Relaxed crystal structures

Mn2Hf3Ta2O13 (C2/m), relaxed in PBE:
{"group": "C2/m", "cell": {"a": 11.035, "b": 3.991, "c": 13.244, "beta": 108.17}, "sites": [["Hf", "2a", 0, 0, 0], ["Mn", "4i", 0.3246, 0, 0.0844], ["Ta", "4i", 0.2288, 0, 0.2997], ["Hf", "4i", 0.5427, 0, 0.3911], ["O", "2b", 0, 0.5, 0], ["O", "4i", 0.8426, 0, 0.0551], ["O", "4i", 0.1303, 0, 0.1595], ["O", "4i", 0.3828, 0, 0.2568], ["O", "4i", 0.7031, 0, 0.3235], ["O", "4i", 0.0867, 0, 0.3756], ["O", "4i", 0.3808, 0, 0.4466]]}

MnHfTa2O6 (P1), relaxed in PBE:
{"group": "P1", "cell": {"a": 5.281, "b": 5.362, "c": 5.449, "alpha": 88.75, "beta": 63.74, "gamma": 61.68}, "sites": [["Mn", "1a", 0, 0, 0], ["Hf", "1a", 0.3714, 0.7705, 0.3264], ["Ta", "1a", 0.0178, 0.4009, 0.3865], ["Ta", "1a", 0.3741, 0.2195, 0.8384], ["O", "1a", 0.2169, 0.6243, 0.0965], ["O", "1a", 0.2306, 0.4873, 0.5786], ["O", "1a", 0.543, 0.0396, 0.1209], ["O", "1a", 0.5573, 0.8048, 0.6001], ["O", "1a", 0.8446, 0.4181, 0.0954], ["O", "1a", 0.8734, 0.1374, 0.6127]]}

MgHfTa2O6 (P1), relaxed in PBE:
{"group": "P1", "cell": {"a": 5.496, "b": 5.304, "c": 5.452, "alpha": 89.35, "beta": 63.4, "gamma": 59.18}, "sites": [["Mg", "1a", 0, 0, 0], ["Hf", "1a", 0.3908, 0.8073, 0.3665], ["Ta", "1a", 0.0259, 0.4462, 0.4558], ["Ta", "1a", 0.3949, 0.262, 0.9083], ["O", "1a", 0.2011, 0.682, 0.1746], ["O", "1a", 0.2259, 0.5511, 0.6577], ["O", "1a", 0.567, 0.074, 0.184], ["O", "1a", 0.4881, 0.8796, 0.696], ["O", "1a", 0.8824, 0.4368, 0.1451], ["O", "1a", 0.8634, 0.1953, 0.6898]]}

Mn2Hf3Ta2O13 (Cm), relaxed in PBE:
{"group": "Cm", "cell": {"a": 11.154, "b": 3.953, "c": 13.379, "beta": 110.02}, "sites": [["Ta", "2a", 0, 0, 0], ["Mn", "2a", 0.3308, 0, 0.0946], ["Mn", "2a", 0.6894, 0, 0.9084], ["Ta", "2a", 0.2245, 0, 0.3029], ["Hf", "2a", 0.7768, 0, 0.6978], ["Hf", "2a", 0.5387, 0, 0.3934], ["Hf", "2a", 0.463, 0, 0.613], ["O", "2a", 0.5011, 0, 0.0131], ["O", "2a", 0.8504, 0, 0.0556], ["O", "2a", 0.1538, 0, 0.958], ["O", "2a", 0.1221, 0, 0.1601], ["O", "2a", 0.8773, 0, 0.8589], ["O", "2a", 0.3748, 0, 0.2564], ["O", "2a", 0.6199, 0, 0.7481], ["O", "2a", 0.6969, 0, 0.3243], ["O", "2a", 0.3159, 0, 0.6826], ["O", "2a", 0.0832, 0, 0.3747], ["O", "2a", 0.9194, 0, 0.6199], ["O", "2a", 0.3791, 0, 0.4442], ["O", "2a", 0.6197, 0, 0.5538]]}
